Relaxed point defects in NbAgCu2Te4 (P-42m)

Each is one defect in a periodic cell, named by the atoms that it adds and removes. Nearby atoms may have rearranged, and its site needn't be the most stable one. Unless it was free, the lattice is the bulk crystal's, which may come from another functional.

One interstitial H atom (Ag6Cu12HNb6Te24, charge +1), relaxed in r2SCAN+rVV10:
49
Lattice="5.9384 -5.9384 6.2599 5.9384 -5.9384 -6.2599 5.9384 11.8767 0" pbc="T T T"
Cu 8.926 0.008 -6.227
Te 7.654 -4.216 -4.915
Te 10.353 4.416 -4.809
H 7.193 -4.585 -3.225
Ag 5.947 0.005 -3.13
Ag 11.932 0.027 -3.119
Ag 11.851 5.938 -3.129
Te 10.325 -10.288 -1.529
Te 7.529 -7.498 -1.516
Te 4.358 -4.34 -1.501
Te 10.339 -4.319 -1.494
Te 1.588 -1.554 -1.505
Te 13.478 -1.556 -1.48
Te 7.543 -1.544 -1.5
Te 4.374 1.576 -1.49
Te 10.326 1.589 -1.511
Te 7.515 4.377 -1.501
Cu 11.84 -8.86 -0.024
Nb 5.956 -5.912 -0.017
Cu 8.922 -5.914 -0.04
Nb 11.892 -5.898 0.002
Cu 5.96 -2.952 -0.034
Cu 11.906 -2.935 0.025
Cu 3.026 -0.051 0.009
Nb 5.972 0.018 -0.001
Cu 8.941 0.021 0.002
Nb 11.896 0.03 0
Cu 14.853 0.054 -0.007
Cu 5.943 2.985 -0.002
Cu 11.89 2.991 -0.028
Cu 8.923 5.934 -0.012
Nb 5.966 5.965 0.002
Cu 5.996 8.911 0.008
Te 10.298 -7.479 1.482
Te 7.538 -4.342 1.464
Te 13.465 -4.348 1.513
Te 4.417 -1.581 1.505
Te 10.332 -1.539 1.509
Te 7.534 1.594 1.488
Te 13.465 1.616 1.49
Te 4.412 4.395 1.52
Te 10.336 4.384 1.479
Te 7.564 7.523 1.496
Ag 5.973 -5.918 3.094
Ag 5.956 0.033 3.129
Ag 11.896 0.043 3.138
Te 7.525 -1.543 4.77
Te 10.316 1.6 4.792
Nb 5.958 -5.907 6.201

One interstitial H atom (Ag6Cu12HNb6Te24, charge -1), relaxed in r2SCAN+rVV10:
49
Lattice="5.9384 -5.9384 6.2599 5.9384 -5.9384 -6.2599 5.9384 11.8767 0" pbc="T T T"
Cu 8.901 0.003 -6.234
Te 7.497 -4.382 -4.756
Te 10.304 4.344 -4.775
Ag 11.873 -0.002 -3.129
Ag 11.866 5.921 -3.13
Ag 5.943 -0.031 -3.03
Te 4.324 1.605 -1.561
Te 7.519 -7.503 -1.485
Te 10.309 -4.381 -1.477
Te 7.537 -1.651 -1.52
Te 1.578 -1.572 -1.495
Te 13.433 -1.584 -1.483
Te 10.28 1.546 -1.487
Te 16.244 1.565 -1.487
Te 7.507 4.354 -1.498
Te 10.302 7.506 -1.505
Cu 11.869 -8.912 0.022
Cu 8.908 -5.939 0.032
Nb 11.87 -5.946 0.021
Cu 11.876 -2.983 0.026
Cu 5.899 -2.915 -0.002
Cu 2.968 -0.008 0.018
Cu 8.817 -0.027 0
Nb 11.856 -0.008 -0.002
Cu 14.842 -0.009 0.001
Cu 5.952 2.953 0.004
Cu 11.874 2.961 -0.026
Nb 5.932 5.922 -0.01
Cu 8.91 5.931 -0.017
Nb 11.869 5.941 -0.007
Cu 5.942 8.896 -0.024
Nb 5.938 11.867 -0.001
Nb 5.837 0.079 0.108
H 4.81 1.082 1.174
Te 10.306 -7.514 1.521
Te 7.485 -4.359 1.483
Te 13.433 -4.387 1.529
Te 4.315 -1.662 1.545
Te 10.288 -1.577 1.488
Te 7.592 1.592 1.536
Te 13.438 1.564 1.488
Te 4.37 4.357 1.493
Te 10.307 4.358 1.484
Te 7.504 7.495 1.481
Ag 11.872 -0.019 3.124
Ag 11.877 5.931 3.126
Ag 5.946 -0.017 3.153
Te 7.508 -1.579 4.792
Te 10.295 1.556 4.761

One interstitial H atom (Ag12Cu24HNb12Te48, atomic moments summing to 0.7 μB), loosely relaxed in r2SCAN+rVV10:
97
Lattice="-5.9384 -11.8767 -6.2599 5.9384 -11.8767 6.2599 -11.8767 5.9384 6.2599" pbc="T T T"
Ag -5.937 -11.864 -3.122
Te -1.58 -16.242 -1.488
Te -4.374 -13.442 -1.485
Te -7.518 -10.308 -1.484
Te -1.568 -10.307 -1.508
Te -10.287 -7.543 -1.515
Te -4.377 -7.512 -1.497
Te -1.57 -4.362 -1.487
Cu -2.978 -17.834 -0.006
Nb -0.002 -17.804 -0.001
Cu -5.949 -14.862 -0.004
Cu -0.007 -14.834 0.004
Cu -8.916 -11.895 0.001
Nb -5.942 -11.877 0.007
Cu -2.972 -11.855 -0.001
Cu -11.875 -8.879 -0.032
Cu -5.939 -8.908 0.004
Cu -8.936 -5.973 -0.032
Cu -2.974 -5.951 -0.007
Cu -14.817 -5.897 0.037
Nb -11.923 -5.891 0.04
Nb -5.944 -5.938 -0.004
Nb 0 -5.932 0
Cu -5.948 -2.984 -0.01
H -12.997 -4.835 1.075
Te -1.568 -19.381 1.49
Te -4.373 -16.257 1.49
Te -7.51 -13.454 1.495
Te -1.572 -13.429 1.494
Te -10.314 -10.299 1.482
Te -4.376 -10.304 1.503
Te -13.454 -7.575 1.504
Te -7.51 -7.504 1.493
Te -1.566 -7.508 1.488
Te -10.23 -4.373 1.502
Te -4.369 -4.373 1.486
Te -16.256 -4.338 1.503
Te -7.501 -1.578 1.494
Te -1.564 -1.551 1.493
Ag 0 -17.812 3.127
Ag -11.881 -11.86 3.129
Ag -5.94 -11.886 3.134
Ag 0.004 -11.866 3.132
Ag -11.87 -5.947 3.121
Ag -5.936 -5.935 3.129
Ag -0.002 -5.938 3.13
Ag -11.884 0.007 3.134
Ag -5.944 0 3.13
Ag -5.911 -17.843 3.157
Te -7.514 -16.226 4.687
Te -1.582 -16.255 4.761
Te -4.379 -13.466 4.773
Te -10.306 -13.428 4.763
Te 1.569 -13.444 4.77
Te -7.507 -10.312 4.763
Te -1.576 -10.313 4.773
Te 4.373 -10.304 4.757
Te -10.311 -7.515 4.764
Te -4.373 -7.513 4.771
Te 1.56 -7.517 4.762
Te -7.509 -4.376 4.775
Te -1.58 -4.378 4.765
Te -10.307 -1.561 4.769
Te -4.381 -1.574 4.768
Te -7.513 1.572 4.759
Cu -11.883 -14.832 6.242
Nb -11.868 -17.797 6.264
Cu -5.941 -14.873 6.289
Cu -8.912 -11.857 6.264
Nb -5.939 -11.885 6.259
Cu -2.974 -11.903 6.258
Nb 0.001 -11.878 6.261
Cu 2.973 -11.862 6.258
Cu -5.942 -8.928 6.26
Cu 0 -8.912 6.266
Cu -8.91 -5.963 6.261
Nb -11.877 -5.935 6.251
Nb -5.937 -5.944 6.263
Cu -2.968 -5.945 6.266
Nb -0.004 -5.943 6.258
Cu -11.881 -2.974 6.251
Cu -5.94 -2.971 6.27
Cu -8.909 0.015 6.262
Nb -5.945 0.005 6.256
Cu -11.871 2.988 6.261
Te -10.304 -4.372 7.745
Te -7.515 -13.438 7.756
Te -10.314 -10.296 7.758
Te -4.365 -10.321 7.751
Te 1.567 -10.308 7.76
Te -7.5 -7.517 7.758
Te -1.564 -7.508 7.761
Te -4.368 -4.375 7.757
Te -7.51 -1.559 7.756
Te -10.313 1.575 7.759
Ag -5.931 -5.949 9.394
Te -4.347 -7.485 11.049
